Relaxed structures from a DFT study of an adlayer of acac on Al/Ir-terminated IrAl(110)

They can include metastable forms and reference structures, such as a clean host or a free molecule. Learned potentials proposed many of the starting structures, and made any amorphous part.

A slab (Al32C5H7Ir32O2), relaxed in rev-vdW-DF2 with the first 32 atoms held:
78
Lattice="10.4141 0 0 -3.4714 9.8185 0 0 0 27.5" pbc="T T F"
Ir 0.868 1.227 6
Al 3.471 1.227 6
Ir 6.075 1.227 6
Al 8.678 1.227 6
Al 0 3.682 6
Ir 2.603 3.682 6
Al 5.207 3.682 6
Ir 7.81 3.682 6
Ir -0.868 6.136 6
Al 1.736 6.136 6
Ir 4.339 6.136 6
Al 6.943 6.136 6
Al -1.736 8.591 6
Ir 0.868 8.591 6
Al 3.471 8.591 6
Ir 6.075 8.591 6
Al 0 0 8.126
Ir 2.603 0 8.126
Al 5.207 0 8.126
Ir 7.81 0 8.126
Ir -0.868 2.455 8.126
Al 1.736 2.455 8.126
Ir 4.339 2.455 8.126
Al 6.943 2.455 8.126
Al -1.736 4.909 8.126
Ir 0.868 4.909 8.126
Al 3.471 4.909 8.126
Ir 6.075 4.909 8.126
Ir -2.603 7.364 8.126
Al 0 7.364 8.126
Ir 2.603 7.364 8.126
Al 5.207 7.364 8.126
Ir 0.87 1.229 10.191
Ir 6.041 1.254 10.238
Al -0.005 3.683 10.232
Ir 2.632 3.679 10.215
Ir 7.813 3.682 10.16
Ir -0.881 6.149 10.191
Ir 0.833 8.609 10.178
Al 3.463 8.6 10.229
Ir 6.066 8.588 10.194
Al 3.459 1.244 10.309
Al 8.66 1.232 10.295
Al 5.222 3.683 10.305
Al 1.722 6.14 10.255
Ir 4.34 6.14 10.276
Al 6.941 6.141 10.282
Al -1.757 8.591 10.26
Ir 0.835 4.893 12.245
Ir 2.467 7.497 12.224
Ir -0.814 2.471 12.261
Ir 6.258 4.762 12.315
Ir 7.776 7.392 12.284
Ir 4.315 9.733 12.267
Ir -0.931 9.798 12.28
Al 5.136 0.075 12.442
Ir 4.37 2.555 12.436
Al 1.765 2.461 12.494
Al -1.696 4.908 12.529
Al 3.345 5.013 12.501
Al -0.063 7.34 12.533
Al 6.889 9.815 12.526
Al 5.16 7.224 12.64
Al 7.139 2.393 12.877
O 4.299 5.92 13.885
C 5.337 4.895 14.207
C 4.594 3.596 14.415
O 6.598 2.233 14.6
C 5.263 2.351 14.677
H 3.634 3.705 14.941
H 6.62 6.308 15.235
H 4.955 0.316 15.344
C 6.128 5.343 15.421
H 3.511 1.364 15.51
C 4.606 1.333 15.573
H 6.902 4.599 15.658
H 5.453 5.444 16.29
H 4.918 1.555 16.609

A slab (Al32C5H7Ir32O2), relaxed in rev-vdW-DF2 with the first 32 atoms held:
78
Lattice="10.4141 0 0 -3.4714 9.8185 0 0 0 27.5" pbc="T T F"
Ir 0.868 1.227 6
Al 3.471 1.227 6
Ir 6.075 1.227 6
Al 8.678 1.227 6
Al 0 3.682 6
Ir 2.603 3.682 6
Al 5.207 3.682 6
Ir 7.81 3.682 6
Ir -0.868 6.136 6
Al 1.736 6.136 6
Ir 4.339 6.136 6
Al 6.943 6.136 6
Al -1.736 8.591 6
Ir 0.868 8.591 6
Al 3.471 8.591 6
Ir 6.075 8.591 6
Al 0 0 8.126
Ir 2.603 0 8.126
Al 5.207 0 8.126
Ir 7.81 0 8.126
Ir -0.868 2.455 8.126
Al 1.736 2.455 8.126
Ir 4.339 2.455 8.126
Al 6.943 2.455 8.126
Al -1.736 4.909 8.126
Ir 0.868 4.909 8.126
Al 3.471 4.909 8.126
Ir 6.075 4.909 8.126
Ir -2.603 7.364 8.126
Al 0 7.364 8.126
Ir 2.603 7.364 8.126
Al 5.207 7.364 8.126
Ir 0.847 1.24 10.23
Ir 6.084 1.219 10.188
Ir 2.578 3.698 10.236
Al 5.212 3.686 10.233
Ir 7.841 3.661 10.219
Ir 4.344 6.138 10.198
Al -1.734 8.583 10.228
Ir 0.878 8.594 10.187
Ir 6.06 8.587 10.181
Al 3.469 1.243 10.279
Al 8.667 1.21 10.296
Al -0.009 3.645 10.284
Ir -0.813 6.1 10.257
Al 6.952 6.129 10.271
Al 1.766 6.16 10.27
Al 3.469 8.584 10.253
Ir -2.609 7.415 12.236
Ir -0.865 9.775 12.236
Ir 4.417 2.485 12.251
Ir 0.932 4.768 12.339
Ir 6.058 4.872 12.265
Ir 2.616 7.381 12.283
Ir 4.297 9.757 12.281
Ir -0.839 2.471 12.395
Al 6.903 9.806 12.414
Al 5.192 0.016 12.53
Al 6.986 2.427 12.506
Al 3.493 4.921 12.518
Al 8.562 4.949 12.521
Al 5.226 7.326 12.538
Al 0.034 7.401 12.466
Al 1.938 2.405 12.77
O -0.551 5.456 13.871
C 0.274 4.459 14.371
C -0.459 3.154 14.491
O 1.599 1.967 14.551
C 0.311 1.992 14.798
H 9.006 3.237 15.038
H 1.598 5.89 15.284
H -3.314 9.72 15.304
C 1.148 4.914 15.511
C -0.24 0.875 15.63
H 9.077 0.854 15.624
H 1.944 4.184 15.704
H 0.53 5.008 16.423
H 0.115 1.033 16.665

A slab (Al32C5H7Ir32O2), relaxed in rev-vdW-DF2 with the first 32 atoms held:
78
Lattice="10.4141 0 0 -3.4714 9.8185 0 0 0 27.5" pbc="T T F"
Ir 0.868 1.227 6
Al 3.471 1.227 6
Ir 6.075 1.227 6
Al 8.678 1.227 6
Al 0 3.682 6
Ir 2.603 3.682 6
Al 5.207 3.682 6
Ir 7.81 3.682 6
Ir -0.868 6.136 6
Al 1.736 6.136 6
Ir 4.339 6.136 6
Al 6.943 6.136 6
Al -1.736 8.591 6
Ir 0.868 8.591 6
Al 3.471 8.591 6
Ir 6.075 8.591 6
Al 0 0 8.126
Ir 2.603 0 8.126
Al 5.207 0 8.126
Ir 7.81 0 8.126
Ir -0.868 2.455 8.126
Al 1.736 2.455 8.126
Ir 4.339 2.455 8.126
Al 6.943 2.455 8.126
Al -1.736 4.909 8.126
Ir 0.868 4.909 8.126
Al 3.471 4.909 8.126
Ir 6.075 4.909 8.126
Ir -2.603 7.364 8.126
Al 0 7.364 8.126
Ir 2.603 7.364 8.126
Al 5.207 7.364 8.126
Ir 0.832 1.249 10.216
Ir 6.071 1.22 10.192
Ir 2.605 3.69 10.19
Ir 7.85 3.655 10.231
Ir -0.87 6.132 10.2
Ir 4.34 6.138 10.191
Ir 0.866 8.594 10.191
Ir 6.074 8.596 10.201
Al 3.466 1.229 10.26
Al 8.686 1.212 10.308
Al -0.009 3.693 10.303
Al 5.212 3.681 10.259
Al 6.953 6.128 10.271
Al 1.742 6.156 10.254
Al -1.743 8.599 10.262
Al 3.467 8.58 10.256
Ir 0.9 4.977 12.249
Ir 2.581 0.015 12.254
Ir 4.337 2.457 12.272
Ir 6.074 4.901 12.254
Ir -2.604 7.376 12.261
Ir 2.603 7.373 12.281
Ir 4.298 9.764 12.269
Al 6.919 2.437 12.389
Ir -0.859 2.482 12.429
Al 1.764 2.466 12.388
Al 3.491 4.928 12.522
Al 5.207 7.34 12.516
Al -0.003 7.402 12.514
Al 1.697 9.807 12.531
Al 6.903 9.786 12.737
Al -1.744 5.018 12.838
C -0.088 2.567 14.466
C 8.922 3.075 14.491
O 8.739 4.417 14.56
O 0.071 0.188 14.666
H 0.596 3.389 14.73
H 6.874 2.607 15.022
H 7.995 1.217 15.196
C 0.239 1.329 15.173
C 7.897 2.307 15.301
H 1.928 1.649 16.388
H 8.025 2.594 16.361
C 0.855 1.424 16.529
H 0.772 0.468 17.06
H 0.425 2.247 17.116

A slab (Al32C10H14Ir32O4), relaxed in rev-vdW-DF2 with the first 32 atoms held:
92
Lattice="10.4141 0 0 -3.4714 9.8185 0 0 0 27.5" pbc="T T F"
Ir 0.868 1.227 6
Al 3.471 1.227 6
Ir 6.075 1.227 6
Al 8.678 1.227 6
Al 0 3.682 6
Ir 2.603 3.682 6
Al 5.207 3.682 6
Ir 7.81 3.682 6
Ir -0.868 6.136 6
Al 1.736 6.136 6
Ir 4.339 6.136 6
Al 6.943 6.136 6
Al -1.736 8.591 6
Ir 0.868 8.591 6
Al 3.471 8.591 6
Ir 6.075 8.591 6
Al 0 0 8.126
Ir 2.603 0 8.126
Al 5.207 0 8.126
Ir 7.81 0 8.126
Ir -0.868 2.455 8.126
Al 1.736 2.455 8.126
Ir 4.339 2.455 8.126
Al 6.943 2.455 8.126
Al -1.736 4.909 8.126
Ir 0.868 4.909 8.126
Al 3.471 4.909 8.126
Ir 6.075 4.909 8.126
Ir -2.603 7.364 8.126
Al 0 7.364 8.126
Ir 2.603 7.364 8.126
Al 5.207 7.364 8.126
Ir 0.836 1.256 10.239
Ir 6.043 1.257 10.239
Ir 2.629 3.673 10.187
Ir 7.836 3.673 10.187
Al 1.731 6.151 10.242
Al 6.938 6.151 10.242
Al -1.762 8.596 10.228
Ir 0.832 8.607 10.174
Al 3.445 8.596 10.228
Ir 6.039 8.607 10.174
Al 3.443 1.242 10.316
Al 8.65 1.242 10.316
Al 0 3.679 10.255
Al 5.207 3.679 10.255
Ir -0.874 6.15 10.263
Ir 4.333 6.15 10.263
Ir 2.431 7.48 12.236
Ir 7.638 7.48 12.236
Ir 0.999 4.796 12.255
Ir 6.206 4.797 12.255
Ir -0.934 9.722 12.265
Ir 4.273 9.721 12.265
Ir -0.779 2.533 12.404
Ir 4.428 2.533 12.404
Al 5.114 0.045 12.454
Al 10.321 0.045 12.454
Al 3.425 4.989 12.483
Al 8.632 4.989 12.482
Al -0.115 7.24 12.673
Al 5.091 7.24 12.674
Al 1.911 2.411 12.767
Al 7.118 2.411 12.767
O -0.916 5.915 13.93
O 4.291 5.914 13.931
C 0.145 4.902 14.188
C 5.352 4.902 14.189
C -0.565 3.58 14.393
C 4.643 3.579 14.393
O 1.485 2.29 14.54
O 6.693 2.29 14.54
C 0.147 2.358 14.645
C 5.355 2.358 14.646
H 3.68 3.649 14.923
H 8.886 3.65 14.922
H 1.477 6.3 15.184
H 6.682 6.301 15.184
H -0.075 0.314 15.308
H 5.135 0.314 15.312
C 0.966 5.346 15.383
C 6.174 5.346 15.383
H 3.645 1.312 15.49
C 4.742 1.316 15.545
H 8.85 1.312 15.487
C 9.946 1.316 15.543
H 1.729 4.592 15.621
H 6.94 4.594 15.618
H 0.304 5.469 16.26
H 5.513 5.466 16.261
H -0.157 1.547 16.578
H 5.053 1.548 16.58

A slab (Al32C10H14Ir32O4), relaxed in rev-vdW-DF2 with the first 32 atoms held:
92
Lattice="10.4141 0 0 -3.4714 9.8185 0 0 0 27.5" pbc="T T F"
Ir 0.868 1.227 6
Al 3.471 1.227 6
Ir 6.075 1.227 6
Al 8.678 1.227 6
Al 0 3.682 6
Ir 2.603 3.682 6
Al 5.207 3.682 6
Ir 7.81 3.682 6
Ir -0.868 6.136 6
Al 1.736 6.136 6
Ir 4.339 6.136 6
Al 6.943 6.136 6
Al -1.736 8.591 6
Ir 0.868 8.591 6
Al 3.471 8.591 6
Ir 6.075 8.591 6
Al 0 0 8.126
Ir 2.603 0 8.126
Al 5.207 0 8.126
Ir 7.81 0 8.126
Ir -0.868 2.455 8.126
Al 1.736 2.455 8.126
Ir 4.339 2.455 8.126
Al 6.943 2.455 8.126
Al -1.736 4.909 8.126
Ir 0.868 4.909 8.126
Al 3.471 4.909 8.126
Ir 6.075 4.909 8.126
Ir -2.603 7.364 8.126
Al 0 7.364 8.126
Ir 2.603 7.364 8.126
Al 5.207 7.364 8.126
Ir 0.855 1.237 10.22
Ir 6.062 1.236 10.22
Al 1.781 6.153 10.248
Al 6.988 6.153 10.248
Al -1.734 8.576 10.213
Ir 0.866 8.587 10.168
Al 3.473 8.576 10.213
Ir 6.073 8.587 10.168
Al 3.459 1.223 10.287
Al 8.666 1.223 10.287
Al -0.003 3.646 10.26
Al 5.204 3.645 10.259
Ir 2.609 3.677 10.258
Ir 7.817 3.676 10.258
Ir -0.8 6.096 10.258
Ir 4.407 6.095 10.258
Ir -2.602 7.408 12.233
Ir 2.605 7.408 12.234
Ir -0.895 9.735 12.233
Ir 4.312 9.734 12.234
Ir 0.935 4.771 12.33
Ir 6.143 4.77 12.329
Ir -0.762 2.446 12.369
Ir 4.445 2.446 12.37
Al 1.704 9.785 12.425
Al 6.911 9.785 12.425
Al 3.411 4.947 12.486
Al 8.618 4.947 12.486
Al 0.037 7.391 12.485
Al 5.245 7.391 12.485
Al 1.929 2.367 12.739
Al 7.136 2.366 12.739
O -0.565 5.461 13.877
O 4.646 5.464 13.875
C 0.277 4.465 14.358
C 5.487 4.466 14.357
C -0.451 3.158 14.467
C 4.758 3.161 14.467
O 1.631 2.009 14.558
O 6.838 2.008 14.556
C 0.328 1.998 14.757
C 5.536 2 14.757
H 3.801 3.22 15.005
H 9.006 3.214 15.003
H -3.267 9.719 15.242
H 1.94 9.722 15.247
H 1.614 5.884 15.275
H 6.829 5.884 15.269
H 3.882 0.828 15.515
H 9.089 0.823 15.511
C 1.126 4.929 15.516
C 6.34 4.931 15.512
C -0.229 0.862 15.561
C 4.979 0.866 15.564
H 1.889 4.181 15.761
H 7.104 4.181 15.753
H 0.48 5.069 16.404
H 5.698 5.07 16.402
H 0.083 1.018 16.61
H 5.291 1.024 16.613

A slab (Al32C10H14Ir32O4), relaxed in rev-vdW-DF2 with the first 32 atoms held:
92
Lattice="10.4141 0 0 -3.4714 9.8185 0 0 0 27.5" pbc="T T F"
Ir 0.868 1.227 6
Al 3.471 1.227 6
Ir 6.075 1.227 6
Al 8.678 1.227 6
Al 0 3.682 6
Ir 2.603 3.682 6
Al 5.207 3.682 6
Ir 7.81 3.682 6
Ir -0.868 6.136 6
Al 1.736 6.136 6
Ir 4.339 6.136 6
Al 6.943 6.136 6
Al -1.736 8.591 6
Ir 0.868 8.591 6
Al 3.471 8.591 6
Ir 6.075 8.591 6
Al 0 0 8.126
Ir 2.603 0 8.126
Al 5.207 0 8.126
Ir 7.81 0 8.126
Ir -0.868 2.455 8.126
Al 1.736 2.455 8.126
Ir 4.339 2.455 8.126
Al 6.943 2.455 8.126
Al -1.736 4.909 8.126
Ir 0.868 4.909 8.126
Al 3.471 4.909 8.126
Ir 6.075 4.909 8.126
Ir -2.603 7.364 8.126
Al 0 7.364 8.126
Ir 2.603 7.364 8.126
Al 5.207 7.364 8.126
Ir 0.846 1.243 10.227
Ir 6.052 1.25 10.238
Ir 7.84 3.662 10.187
Al 1.764 6.164 10.225
Al -1.754 8.582 10.226
Ir 0.843 8.606 10.17
Al 3.463 8.592 10.216
Ir 6.056 8.589 10.174
Al 3.454 1.247 10.305
Al 8.655 1.218 10.307
Al -0.009 3.646 10.251
Ir 2.609 3.685 10.252
Al 5.215 3.677 10.263
Ir -0.817 6.112 10.255
Ir 4.352 6.137 10.268
Al 6.955 6.142 10.256
Ir 7.744 7.422 12.245
Ir 2.484 7.463 12.219
Ir -0.925 9.755 12.246
Ir 0.946 4.8 12.292
Ir 6.215 4.776 12.278
Ir 4.291 9.689 12.263
Al 5.137 0.034 12.446
Ir -0.767 2.464 12.385
Ir 4.44 2.521 12.402
Al 8.625 4.93 12.441
Al 6.87 9.79 12.439
Al 3.426 4.997 12.5
Al -0.047 7.393 12.522
Al 1.918 2.399 12.742
Al 5.15 7.21 12.685
Al 7.134 2.381 12.765
O -0.555 5.576 13.796
O 4.297 5.874 13.965
C 5.357 4.862 14.207
C 0.279 4.574 14.32
C -0.484 3.287 14.446
C 4.654 3.536 14.402
O 1.576 2.086 14.539
O 6.716 2.259 14.541
C 5.377 2.316 14.641
C 0.258 2.094 14.704
H 3.699 3.596 14.943
H 8.972 3.37 14.98
H 0.092 0.01 15.245
H 1.654 5.961 15.246
H 6.67 6.264 15.217
H 5.176 0.262 15.278
C 6.183 5.295 15.405
C -0.32 0.988 15.539
H 8.998 0.969 15.495
H 3.678 1.243 15.476
C 4.774 1.257 15.528
C 1.102 5.043 15.49
H 6.962 4.55 15.619
H 1.816 4.265 15.789
H 0.429 5.24 16.345
H 5.528 5.388 16.292
H 0 1.166 16.582
H 5.089 1.476 16.564

A slab (Al32C10H14Ir32O4), relaxed in rev-vdW-DF2 with the first 32 atoms held:
92
Lattice="10.4141 0 0 -3.4714 9.8185 0 0 0 27.5" pbc="T T F"
Ir 0.868 1.227 6
Al 3.471 1.227 6
Ir 6.075 1.227 6
Al 8.678 1.227 6
Al 0 3.682 6
Ir 2.603 3.682 6
Al 5.207 3.682 6
Ir 7.81 3.682 6
Ir -0.868 6.136 6
Al 1.736 6.136 6
Ir 4.339 6.136 6
Al 6.943 6.136 6
Al -1.736 8.591 6
Ir 0.868 8.591 6
Al 3.471 8.591 6
Ir 6.075 8.591 6
Al 0 0 8.126
Ir 2.603 0 8.126
Al 5.207 0 8.126
Ir 7.81 0 8.126
Ir -0.868 2.455 8.126
Al 1.736 2.455 8.126
Ir 4.339 2.455 8.126
Al 6.943 2.455 8.126
Al -1.736 4.909 8.126
Ir 0.868 4.909 8.126
Al 3.471 4.909 8.126
Ir 6.075 4.909 8.126
Ir -2.603 7.364 8.126
Al 0 7.364 8.126
Ir 2.603 7.364 8.126
Al 5.207 7.364 8.126
Ir 0.849 1.241 10.221
Ir 6.057 1.249 10.216
Al -0.009 3.65 10.25
Ir 7.825 3.676 10.214
Ir 4.358 6.12 10.247
Al -1.744 8.579 10.214
Ir 0.858 8.597 10.172
Al 3.468 8.592 10.212
Ir 6.064 8.588 10.171
Al 3.454 1.238 10.289
Al 8.657 1.226 10.287
Ir 2.605 3.688 10.261
Al 5.213 3.678 10.283
Ir -0.819 6.105 10.252
Al 6.956 6.137 10.269
Al 1.767 6.157 10.251
Ir -2.618 7.424 12.237
Ir 2.572 7.448 12.229
Ir -0.909 9.746 12.231
Ir 4.301 9.739 12.238
Ir 0.908 4.788 12.303
Al 5.16 0.012 12.436
Ir -0.782 2.463 12.359
Ir 4.434 2.466 12.365
Ir 6.091 4.81 12.352
Al 6.888 9.802 12.421
Al 8.556 4.946 12.492
Al 5.226 7.323 12.5
Al 0.012 7.391 12.48
Al 3.388 5 12.607
Al 1.918 2.391 12.723
Al 7.12 2.417 12.739
O -0.575 5.478 13.837
C 0.265 4.49 14.343
O 4.038 5.416 14.26
C 5.192 4.619 14.351
O 1.616 2.019 14.534
C -0.461 3.18 14.452
C 4.699 3.184 14.465
O 6.859 2.145 14.566
C 0.317 2.02 14.749
C 5.566 2.097 14.786
H 3.732 3.119 14.982
H 8.996 3.239 14.989
H 5.552 0.004 15.306
H 1.588 5.914 15.284
H 6.372 6.134 15.348
H -3.283 9.748 15.265
H 9.078 0.864 15.527
C 1.094 4.96 15.509
C 6.076 5.087 15.497
C -0.24 0.897 15.571
H 3.98 0.854 15.583
C 5.074 0.947 15.616
H 6.982 4.473 15.587
H 1.866 4.223 15.76
H 5.501 5.014 16.44
H 0.43 5.089 16.384
H 0.076 1.069 16.616
H 5.389 1.136 16.658

A slab (Al32C15H21Ir32O6), relaxed in rev-vdW-DF2 with the first 32 atoms held:
106
Lattice="10.4141 0 0 -3.4714 9.8185 0 0 0 27.5" pbc="T T F"
Ir 0.868 1.227 6
Al 3.471 1.227 6
Ir 6.075 1.227 6
Al 8.678 1.227 6
Al 0 3.682 6
Ir 2.603 3.682 6
Al 5.207 3.682 6
Ir 7.81 3.682 6
Ir -0.868 6.136 6
Al 1.736 6.136 6
Ir 4.339 6.136 6
Al 6.943 6.136 6
Al -1.736 8.591 6
Ir 0.868 8.591 6
Al 3.471 8.591 6
Ir 6.075 8.591 6
Al 0 0 8.126
Ir 2.603 0 8.126
Al 5.207 0 8.126
Ir 7.81 0 8.126
Ir -0.868 2.455 8.126
Al 1.736 2.455 8.126
Ir 4.339 2.455 8.126
Al 6.943 2.455 8.126
Al -1.736 4.909 8.126
Ir 0.868 4.909 8.126
Al 3.471 4.909 8.126
Ir 6.075 4.909 8.126
Ir -2.603 7.364 8.126
Al 0 7.364 8.126
Ir 2.603 7.364 8.126
Al 5.207 7.364 8.126
Ir 0.865 1.224 10.248
Ir 6.062 1.261 10.232
Ir 2.615 3.672 10.248
Ir 7.846 3.655 10.19
Ir -0.823 6.098 10.215
Al 1.73 6.162 10.227
Ir 0.855 8.596 10.179
Al 3.467 8.595 10.221
Ir 6.061 8.578 10.168
Al 3.469 1.236 10.308
Al 8.661 1.217 10.282
Al -0.006 3.639 10.257
Al 5.229 3.687 10.26
Ir 4.342 6.138 10.259
Al 6.966 6.141 10.253
Al -1.728 8.549 10.252
Ir 2.523 7.414 12.188
Ir 0.973 4.769 12.29
Ir 6.255 4.786 12.27
Ir 7.776 7.414 12.273
Ir -0.842 9.662 12.275
Ir 4.309 9.728 12.255
Al 5.163 0.034 12.376
Ir -0.796 2.44 12.392
Ir 4.464 2.54 12.401
Al -1.734 4.999 12.432
Al 6.891 9.772 12.382
Al 3.461 4.979 12.47
Al 1.934 2.338 12.641
Al 5.184 7.235 12.598
Al 7.129 2.399 12.782
O -0.469 5.559 13.837
Al -0.641 7.564 13.839
O 4.308 5.953 13.916
C 5.367 4.936 14.174
C 0.337 4.472 14.304
O 1.508 1.939 14.388
C -0.514 3.248 14.404
C 4.637 3.63 14.37
C 0.157 1.982 14.51
O 6.675 2.298 14.55
O 1.141 7.696 14.504
C 5.322 2.389 14.591
H 3.681 3.711 14.907
H 8.972 3.362 14.984
H 6.875 9.722 15.115
H 5.006 0.37 15.209
H 6.667 6.335 15.21
H 3.399 8.845 15.191
H 1.981 5.496 15.296
H 8.887 0.926 15.381
C 9.985 0.907 15.394
H 3.57 1.408 15.43
C 6.175 5.366 15.386
C 4.667 1.373 15.483
C 1.194 4.766 15.509
H 6.951 4.617 15.603
H 3.517 7.151 15.619
O -1.337 7.701 15.554
C 1.542 7.945 15.716
H 1.665 3.828 15.83
C 3.012 8.091 15.904
H 0.562 5.138 16.336
H 5.511 5.447 16.269
H -0.074 1.104 16.424
H 5.001 1.558 16.521
C -0.735 7.942 16.67
C 0.651 8.078 16.792
H 3.273 8.374 16.931
H -2.303 8.938 17.709
H 1.068 8.303 17.773
H -2.277 7.186 17.935
C -1.635 8.077 17.862
H -1.078 8.211 18.797

A slab (Al32C15H21Ir32O6), relaxed in rev-vdW-DF2 with the first 32 atoms held:
106
Lattice="10.4141 0 0 -3.4714 9.8185 0 0 0 27.5" pbc="T T F"
Ir 0.868 1.227 6
Al 3.471 1.227 6
Ir 6.075 1.227 6
Al 8.678 1.227 6
Al 0 3.682 6
Ir 2.603 3.682 6
Al 5.207 3.682 6
Ir 7.81 3.682 6
Ir -0.868 6.136 6
Al 1.736 6.136 6
Ir 4.339 6.136 6
Al 6.943 6.136 6
Al -1.736 8.591 6
Ir 0.868 8.591 6
Al 3.471 8.591 6
Ir 6.075 8.591 6
Al 0 0 8.126
Ir 2.603 0 8.126
Al 5.207 0 8.126
Ir 7.81 0 8.126
Ir -0.868 2.455 8.126
Al 1.736 2.455 8.126
Ir 4.339 2.455 8.126
Al 6.943 2.455 8.126
Al -1.736 4.909 8.126
Ir 0.868 4.909 8.126
Al 3.471 4.909 8.126
Ir 6.075 4.909 8.126
Ir -2.603 7.364 8.126
Al 0 7.364 8.126
Ir 2.603 7.364 8.126
Al 5.207 7.364 8.126
Ir 0.859 1.223 10.233
Ir 6.095 1.22 10.241
Al 8.688 1.216 10.241
Ir 2.591 3.684 10.198
Ir 7.822 3.664 10.229
Ir -0.813 6.087 10.219
Ir 4.381 6.107 10.239
Al -1.687 8.559 10.239
Ir 0.904 8.587 10.209
Al 3.475 8.567 10.237
Ir 6.091 8.569 10.156
Al 3.464 1.223 10.259
Al 0.006 3.638 10.261
Al 5.209 3.686 10.26
Al 6.971 6.108 10.277
Al 1.759 6.166 10.293
Ir -2.568 7.416 12.237
Ir 4.496 9.671 12.216
Ir 4.254 2.558 12.263
Ir 0.995 4.729 12.312
Ir 2.749 7.288 12.282
Ir -0.792 9.709 12.265
Al 7.064 2.322 12.423
Ir -0.828 2.44 12.386
Ir 6.105 4.771 12.429
Al -1.762 5.005 12.428
Al 5.302 7.258 12.421
Al -3.402 9.796 12.388
Al 5.226 0.091 12.467
Al 1.869 2.341 12.764
Al 3.451 4.893 12.92
Al -0.51 7.579 13.711
O 6.177 1.252 13.802
O -0.517 5.597 13.842
C 5.176 2.341 14.144
O 1.375 7.73 14.238
C 5.987 3.6 14.336
C 0.282 4.502 14.314
C -0.595 3.291 14.396
O 1.374 1.905 14.481
C 0.024 2.002 14.538
C 5.388 4.894 14.591
O 4.029 5.031 14.654
H 3.721 8.802 14.784
H 6.946 3.442 14.856
H 8.896 3.448 14.973
H 6.643 9.758 15.142
H 3.811 1.029 15.194
H 8.676 1 15.323
H 5.925 6.888 15.292
C 9.772 0.955 15.399
C 4.417 1.926 15.383
H 1.788 5.603 15.443
H 7.228 5.7 15.432
H 3.702 7.145 15.412
C 1.822 8.088 15.423
C 6.14 5.833 15.512
O -1.077 7.839 15.451
C 1.067 4.791 15.566
C 3.292 8.158 15.577
H 3.739 2.736 15.686
H 1.625 3.889 15.849
H 5.129 1.721 16.207
H -0.344 1.146 16.448
H 0.364 5.046 16.382
C -0.418 8.258 16.474
C 0.977 8.376 16.498
H 5.819 5.626 16.55
H 3.586 8.532 16.566
H 1.447 8.717 17.419
H -1.798 9.56 17.413
C -1.244 8.64 17.664
H -1.992 7.858 17.862
H -0.638 8.82 18.559

A slab (Al32C20H28Ir32O8), relaxed in rev-vdW-DF2 with the first 32 atoms held:
120
Lattice="10.4141 0 0 -3.4714 9.8185 0 0 0 27.5" pbc="T T F"
Ir 0.868 1.227 6
Al 3.471 1.227 6
Ir 6.075 1.227 6
Al 8.678 1.227 6
Al 0 3.682 6
Ir 2.603 3.682 6
Al 5.207 3.682 6
Ir 7.81 3.682 6
Ir -0.868 6.136 6
Al 1.736 6.136 6
Ir 4.339 6.136 6
Al 6.943 6.136 6
Al -1.736 8.591 6
Ir 0.868 8.591 6
Al 3.471 8.591 6
Ir 6.075 8.591 6
Al 0 0 8.126
Ir 2.603 0 8.126
Al 5.207 0 8.126
Ir 7.81 0 8.126
Ir -0.868 2.455 8.126
Al 1.736 2.455 8.126
Ir 4.339 2.455 8.126
Al 6.943 2.455 8.126
Al -1.736 4.909 8.126
Ir 0.868 4.909 8.126
Al 3.471 4.909 8.126
Ir 6.075 4.909 8.126
Ir -2.603 7.364 8.126
Al 0 7.364 8.126
Ir 2.603 7.364 8.126
Al 5.207 7.364 8.126
Ir 0.859 1.234 10.212
Al 3.478 1.235 10.246
Ir 6.079 1.225 10.219
Al 8.67 1.22 10.245
Al 0.006 3.689 10.246
Ir 2.607 3.679 10.22
Al 5.198 3.674 10.245
Ir 7.801 3.688 10.211
Ir -0.864 6.134 10.219
Al 1.727 6.129 10.245
Ir 4.33 6.143 10.212
Al 6.949 6.144 10.246
Al -1.744 8.584 10.244
Ir 0.859 8.598 10.211
Al 3.477 8.599 10.246
Ir 6.079 8.589 10.219
Ir 2.576 0.008 12.2
Ir 9.519 2.463 12.201
Ir 6.048 4.917 12.201
Ir 2.576 7.372 12.2
Ir 7.773 0.03 12.326
Ir 4.302 2.484 12.327
Ir 0.83 4.94 12.326
Ir 7.773 7.394 12.325
Al 5.209 0.005 12.557
Al 1.738 2.459 12.556
Al 6.91 2.45 12.605
Al -1.733 4.915 12.555
Al 3.438 4.905 12.604
Al -0.033 7.36 12.605
Al 5.209 7.369 12.554
Al 6.91 9.814 12.604
C 4.376 2.279 14.481
O 1.363 2.386 14.46
C 0.904 4.736 14.48
O 8.304 4.841 14.459
C 7.847 7.191 14.48
O 4.832 7.293 14.457
C 4.376 9.644 14.481
O 1.364 9.748 14.462
O 10.254 0.107 14.566
O 6.782 2.562 14.568
O 3.311 5.016 14.567
O -0.161 7.471 14.567
C 4.077 0.882 14.866
C 0.601 3.338 14.86
C 7.544 5.794 14.861
C 4.077 8.247 14.866
H 7.107 0.451 14.988
H 3.635 2.904 14.987
H 0.164 5.361 14.986
H 7.107 7.817 14.986
C 9.156 0.046 15.173
C 5.684 2.5 15.174
C 2.213 4.954 15.173
C -1.259 7.41 15.173
H 9.146 2.53 15.546
H 5.677 4.984 15.549
H 2.206 0.082 15.552
H 2.205 7.453 15.557
C 3.097 0.582 15.963
C -0.381 3.038 15.956
C 6.563 5.493 15.958
C 3.1 7.947 15.966
H 2.757 1.494 16.466
H -0.728 3.951 16.452
H 6.216 6.407 16.454
H 2.767 8.859 16.474
C 9.197 0.004 16.682
H 0.098 2.368 16.686
C 5.724 2.457 16.683
H 7.044 4.825 16.689
C 2.251 4.907 16.681
H 3.578 7.265 16.687
C -1.219 7.362 16.682
H 0.102 9.723 16.688
H 5.549 1.423 17.03
H 2.071 3.873 17.026
H -1.398 6.328 17.027
H 5.547 8.789 17.031
H 10.181 0.32 17.051
H 8.409 0.632 17.125
H 6.705 2.777 17.054
H 4.932 3.081 17.126
H 3.234 5.222 17.054
H 1.462 5.533 17.125
H -0.237 7.678 17.054
H -2.009 7.988 17.126
